Relaxed structures: Cmcm InVO4(011) on Pm-3m SrTiO3(100)

1 cell of InVO4(011) on 4 of SrTiO3(100), with [100] along [011]; the film is strained by +2.8% and −4.0% in the plane and +1.6% along its normal. The learned potential PET-MAD placed the film on the substrate, for up to three pairs of terminations. DFT then relaxed up to 6 Å on each side of the interface, with the rest of the substrate held and the rest of the film rigid, and the same atoms of each slab alone.

The interface (14 In, 116 O, 20 Sr, 20 Ti and 14 V atoms), relaxed in r2SCAN+rVV10:
184
Lattice="3.902 3.902 0 -7.804 7.804 0 0 0 51.2" pbc="T T F"
O 1.948 1.948 6.689
O -1.954 5.85 6.689
O 1.948 5.85 6.689
O -1.954 9.752 6.689
Sr -3.898 3.904 6.898
Sr 0.004 3.904 6.898
Sr -7.8 7.806 6.898
Sr -3.898 7.806 6.898
O -0.001 1.949 8.635
Ti -1.95 1.952 8.59
Ti 1.952 1.952 8.59
O -1.952 3.9 8.634
O 1.95 3.9 8.634
Ti -5.852 5.854 8.59
O -3.903 5.851 8.635
Ti -1.95 5.854 8.59
O -0.001 5.851 8.635
O -5.854 7.802 8.634
O -1.952 7.802 8.634
O -3.903 9.753 8.635
Sr 0.002 0.001 10.643
O 1.95 1.949 10.601
Sr -3.9 3.903 10.643
Sr 0.002 3.903 10.643
O -1.952 5.851 10.601
O 1.95 5.851 10.601
Sr -3.9 7.805 10.643
O -1.952 9.753 10.601
Ti -1.951 1.951 12.536
O 0 1.951 12.536
Ti 1.951 1.951 12.536
O -1.951 3.902 12.536
O 1.951 3.902 12.536
Ti -5.853 5.853 12.536
O -3.902 5.853 12.536
Ti -1.951 5.853 12.536
O 0 5.853 12.536
O -5.853 7.804 12.536
O -1.951 7.804 12.536
O -3.902 9.755 12.536
Sr 0 0 14.487
O -1.951 1.951 14.487
O 1.951 1.951 14.487
Sr -3.902 3.902 14.487
Sr 0 3.902 14.487
O -5.853 5.853 14.487
O -1.951 5.853 14.487
Sr -3.902 7.804 14.487
Ti -1.951 1.951 16.438
O 0 1.951 16.438
Ti 1.951 1.951 16.438
O -1.951 3.902 16.438
O 1.951 3.902 16.438
Ti -5.853 5.853 16.438
O -3.902 5.853 16.438
Ti -1.951 5.853 16.438
O 0 5.853 16.438
O -5.853 7.804 16.438
O -1.951 7.804 16.438
O -3.902 9.755 16.438
Sr 0 0 18.389
O -1.951 1.951 18.389
O 1.951 1.951 18.389
Sr -3.902 3.902 18.389
Sr 0 3.902 18.389
O -5.853 5.853 18.389
O -1.951 5.853 18.389
Sr -3.902 7.804 18.389
Ti 1.932 1.937 20.336
O -1.852 3.895 20.268
O -3.892 5.748 20.276
Ti -1.989 5.842 20.326
Ti 1.918 5.864 20.344
O -5.754 7.812 20.331
O -3.876 9.838 20.308
Ti -1.972 9.762 20.34
O 0.009 1.87 20.37
O 1.875 3.931 20.351
O -0.009 5.936 20.355
O -2.027 7.771 20.388
Sr -3.928 3.937 22.227
Sr -0.024 3.877 22.222
O -5.753 5.853 22.246
O -5.76 9.82 22.242
O -2.02 2.124 22.339
O -2.058 5.645 22.346
Sr -3.916 7.814 22.336
Sr -3.935 11.661 22.287
O 0.002 1.965 23.94
O -5.855 7.809 23.959
O -1.8 7.836 24.02
O -0.054 5.608 24.113
Ti 1.798 1.879 24.154
Ti -1.849 6.092 24.226
O -3.841 9.737 24.172
Ti -2.056 9.847 24.199
O 2.033 3.818 24.287
Ti 1.9 5.611 24.251
O -3.812 5.91 24.42
O -1.94 2.756 25.692
O -2.077 5.673 26.14
O -5.606 6.002 26.14
O -6.2 9.353 26.145
O -3.74 7.992 26.316
V -3.812 6.349 26.423
In -1.444 3.966 27.211
In -3.271 9.668 27.428
V 1.181 1.513 27.729
O 0.048 2.688 28.046
O -3.763 6.046 28.086
O -7.207 7.723 28.279
O -5.11 9.665 28.573
O -2.889 3.526 28.743
O -0.967 5.39 28.77
O 1.764 4.761 28.865
O -2.188 8.586 28.851
V 0.614 5.848 29.373
In 3.069 3.475 29.921
In -2.825 5.374 29.871
V -2.287 8.761 30.495
O -3.396 9.928 30.909
O 0.556 5.941 31.033
O -4.61 5.313 31.105
O -2.731 7.181 31.114
O -0.497 1.104 31.377
O 1.521 3.093 31.396
O -1.785 4.385 31.468
O -5.594 8.19 31.512
V 1.09 1.506 32.012
In 1.585 4.924 32.569
In -4.268 6.875 32.569
V -1.821 4.44 33.127
O -2.963 5.516 33.648
O 1.019 1.576 33.679
O -2.231 2.848 33.761
O -0.236 4.873 33.759
O -5.839 6.533 34.025
O -3.931 8.411 34.028
O 2.615 3.904 34.106
O -1.209 7.761 34.139
V -2.345 8.844 34.658
In 0.1 6.409 35.215
In -5.753 8.36 35.215
V 2.546 3.974 35.773
O 1.405 5.05 36.294
O -2.417 8.914 36.325
O 0.23 0.505 36.405
O 2.137 2.382 36.406
O -3.465 4.043 36.673
O -1.471 6.067 36.671
O -0.743 3.393 36.785
O -4.723 7.34 36.752
V -1.88 4.476 37.304
In 0.566 2.041 37.861
In -1.385 7.894 37.861
V -4.792 7.41 38.419
O -5.911 8.527 38.914
O -1.936 4.53 38.964
O -5.226 5.825 39.071
O -3.211 7.837 39.08
O -0.982 1.684 39.283
O 0.925 3.583 39.29
O -0.342 6.848 39.367
O -4.161 10.673 39.574
V 2.498 4.013 39.946
In -0.872 3.477 40.476
In -2.849 9.368 40.619
V -0.4 6.91 41.019
O -2.713 3.408 41.64
O 2.352 4.158 41.581
O -0.809 5.32 41.633
O -1.506 8.022 41.566
O 0.065 2.544 42.08
O -6.378 6.948 42.192
O -4.323 8.995 42.202
O -3.621 6.225 42.88
V -4.847 7.46 42.973
In -2.229 4.837 43.135
In -4.438 10.956 43.148
V 0.077 2.537 43.761
O -0.26 0.955 44.26
O 1.66 2.863 44.258
O -1.115 3.735 44.346
O -5.166 7.769 44.489

The strained slab of Cmcm InVO4(011) alone (14 In, 56 O and 14 V atoms), relaxed in r2SCAN+rVV10:
84
Lattice="3.902 3.902 0 -7.804 7.804 0 0 0 32" pbc="T T F"
O -6.357 8.95 6.754
O -2.614 5.211 6.876
O -5.39 6.07 6.971
O -3.476 7.986 6.969
V -3.807 6.403 7.464
In -1.496 4.1 8.082
In -3.191 9.687 8.087
V 1.12 1.472 8.264
O -0.107 2.705 8.34
O -7.196 7.746 9.042
O -5.153 9.785 9.043
O -3.785 6.383 9.148
O -2.916 3.604 9.577
O -1.003 5.521 9.576
O -2.168 8.665 9.64
O 1.692 4.807 9.653
V 0.585 5.919 10.198
In 3.032 3.458 10.607
In -2.845 5.447 10.744
V -2.314 8.815 11.274
O -3.462 9.959 11.652
O -4.643 5.334 11.931
O 0.524 5.984 11.852
O -2.727 7.241 11.939
O -0.506 1.094 12.139
O 1.496 3.1 12.145
O -1.779 4.39 12.248
O -5.605 8.201 12.3
V 1.076 1.513 12.796
In 1.571 4.932 13.353
In -4.282 6.882 13.353
V -1.836 4.447 13.911
O -2.977 5.524 14.431
O 1.005 1.583 14.463
O -2.245 2.856 14.544
O -0.25 4.88 14.543
O -5.853 6.541 14.809
O -3.945 8.418 14.812
O 2.601 3.911 14.89
O -1.223 7.768 14.922
V -2.36 8.851 15.442
In 0.086 6.416 15.999
In -5.767 8.368 15.999
V 2.532 3.981 16.557
O 1.391 5.058 17.078
O -2.431 8.921 17.109
O 0.215 0.512 17.189
O 2.123 2.39 17.19
O -3.479 4.05 17.457
O -1.485 6.075 17.455
O -4.737 7.347 17.536
O -0.757 3.4 17.569
V -1.894 4.483 18.088
In 0.552 2.048 18.645
In -1.399 7.902 18.645
V -4.806 7.417 19.203
O -1.95 4.538 19.748
O -5.925 8.534 19.698
O -5.24 5.832 19.855
O -3.225 7.844 19.863
O -0.996 1.691 20.067
O 0.911 3.59 20.074
O -0.356 6.855 20.151
O -4.176 10.68 20.358
V 2.484 4.02 20.73
In -0.886 3.484 21.26
In -2.863 9.376 21.402
V -0.415 6.917 21.803
O -1.52 8.029 22.349
O -2.727 3.415 22.424
O 2.338 4.165 22.364
O -0.823 5.328 22.417
O 0.051 2.551 22.864
O -6.392 6.955 22.976
O -4.337 9.002 22.986
O -3.635 6.233 23.664
V -4.861 7.468 23.757
In -2.243 4.844 23.919
In -4.452 10.963 23.932
V 0.063 2.544 24.545
O -0.274 0.963 25.044
O 1.646 2.87 25.042
O -1.129 3.742 25.13
O -5.18 7.776 25.273

The interface (14 In, 116 O, 20 Sr, 20 Ti and 14 V atoms), relaxed in r2SCAN+rVV10:
184
Lattice="3.902 3.902 0 -7.804 7.804 0 0 0 51.2" pbc="T T F"
O 0.046 1.98 6.594
O -1.913 3.937 6.588
O 1.989 3.937 6.588
O -3.856 5.881 6.594
O 0.046 5.881 6.594
O -5.815 7.839 6.588
O -1.913 7.839 6.588
O -3.856 9.783 6.594
Ti 1.89 1.905 6.682
Ti -2.012 5.806 6.682
Ti 1.89 5.806 6.682
Ti -2.012 9.708 6.682
Sr -0.035 3.886 8.422
Sr 3.867 3.886 8.422
Sr -3.937 7.787 8.422
Sr -0.035 7.787 8.422
O -1.932 1.957 8.522
O -5.834 5.859 8.522
O -1.932 5.859 8.522
O -5.834 9.761 8.522
Ti 1.908 1.948 10.49
O 0.022 1.952 10.473
O -1.923 3.902 10.473
O 1.979 3.902 10.473
Ti -1.994 5.85 10.49
Ti 1.908 5.85 10.49
O -3.88 5.854 10.473
O 0.022 5.854 10.473
O -5.825 7.804 10.473
O -1.923 7.804 10.473
O -3.88 9.756 10.473
Ti -1.994 9.752 10.49
Sr 0 0 12.412
O -1.951 1.951 12.412
O 1.951 1.951 12.412
Sr -3.902 3.902 12.412
Sr 0 3.902 12.412
O -5.853 5.853 12.412
O -1.951 5.853 12.412
Sr -3.902 7.804 12.412
Ti -1.951 1.951 14.363
O 0 1.951 14.363
Ti 1.951 1.951 14.363
O -1.951 3.902 14.363
O 1.951 3.902 14.363
Ti -5.853 5.853 14.363
O -3.902 5.853 14.363
Ti -1.951 5.853 14.363
O 0 5.853 14.363
O -5.853 7.804 14.363
O -1.951 7.804 14.363
O -3.902 9.755 14.363
Sr 0 0 16.314
O -1.951 1.951 16.314
O 1.951 1.951 16.314
Sr -3.902 3.902 16.314
Sr 0 3.902 16.314
O -5.853 5.853 16.314
O -1.951 5.853 16.314
Sr -3.902 7.804 16.314
Ti -1.951 1.951 18.265
O 0 1.951 18.265
Ti 1.951 1.951 18.265
O -1.951 3.902 18.265
O 1.951 3.902 18.265
Ti -5.853 5.853 18.265
O -3.902 5.853 18.265
Ti -1.951 5.853 18.265
O 0 5.853 18.265
O -5.853 7.804 18.265
O -1.951 7.804 18.265
O -3.902 9.755 18.265
O 1.908 1.993 20.178
Sr -3.939 3.939 20.192
Sr 0.002 3.901 20.194
O -5.836 5.838 20.173
O -1.902 5.803 20.235
Sr -7.754 7.755 20.161
Sr -3.89 7.792 20.18
O -1.993 1.995 20.259
Ti -1.932 1.933 22.11
O -3.898 5.835 22.15
O -5.831 7.804 22.059
O -1.941 7.801 22.145
O -3.903 9.74 22.055
O -0.018 1.951 22.174
O 1.947 3.921 22.175
Ti -5.835 5.835 22.209
Ti -5.826 9.729 22.199
O -1.926 3.869 22.339
O 0.034 5.835 22.336
Ti -1.949 5.853 22.299
Sr -7.777 7.777 23.848
Sr -3.907 7.81 23.927
Sr -3.857 3.858 24.043
Sr 0.041 3.865 24.062
O -2.084 5.994 24.147
O -5.788 9.693 24.057
O -2.056 9.854 24.056
O -1.801 1.803 24.376
O -0.561 0.576 26.087
O -1.692 3.672 26.08
O 0.237 5.598 26.086
V -1.938 1.945 26.237
O -4.625 4.663 26.191
In -1.387 5.291 27.321
In -7.398 7.428 27.499
V -4.843 4.858 27.764
O -1.812 1.828 27.987
O -6.035 6.057 28.037
O -3.282 5.339 28.431
O -1.441 7.194 28.41
O 0.816 1.148 28.889
O 2.789 3.111 28.892
O -0.382 4.297 28.874
O -4.296 8.216 28.937
V -5.405 9.334 29.504
In -1.121 1.149 29.862
In -2.969 6.882 29.931
V -0.52 4.446 30.517
O -1.653 5.577 30.957
O -0.96 2.873 31.15
O 1.053 4.896 31.14
O -5.494 9.425 31.15
O -4.523 6.538 31.41
O -2.618 8.439 31.402
O -0.049 0.086 31.504
O -3.816 3.837 31.547
V -4.938 4.952 32.052
In -2.492 2.517 32.609
In -4.443 8.37 32.609
V -0.046 0.082 33.166
O -5.01 5.022 33.719
O 2.715 5.06 33.687
O -6.265 8.319 33.798
O -4.357 10.196 33.8
O -2.156 4.053 34.067
O -0.161 6.077 34.064
O -3.414 7.35 34.146
O 0.567 3.403 34.178
V -0.57 4.486 34.698
In 1.876 2.051 35.255
In -3.977 4.002 35.255
V -3.482 7.42 35.812
O -4.623 8.496 36.333
O -0.642 4.556 36.365
O -3.892 5.828 36.446
O -1.897 7.853 36.444
O 0.305 1.71 36.71
O 2.212 3.587 36.713
O -2.948 2.982 36.792
O -6.771 6.839 36.824
V -0.104 0.118 37.344
In 0.391 3.537 37.901
In -5.462 5.487 37.901
V -3.016 3.052 38.458
O -0.16 0.172 39.004
O -4.135 4.169 38.953
O -1.435 3.479 39.119
O 0.452 5.369 39.11
O -5.104 7.029 39.33
O -3.109 9.032 39.323
O 1.434 2.49 39.407
O -2.386 6.315 39.614
V -3.531 7.459 39.986
In -6.901 6.923 40.516
In -1.074 5.01 40.658
V 1.375 2.552 41.059
O 0.27 3.664 41.605
O -3.676 7.604 41.62
O -6.838 8.766 41.673
O -4.839 10.755 41.68
O -5.963 5.99 42.119
O -2.548 4.637 42.242
O -0.7 6.492 42.232
O -1.846 1.867 42.92
V -3.071 3.103 43.013
In -0.453 0.478 43.175
In -2.662 6.598 43.188
V -5.952 5.982 43.801
O -4.369 6.309 44.298
O -2.387 8.303 44.3
O -7.143 7.181 44.386
O -3.39 3.411 44.529
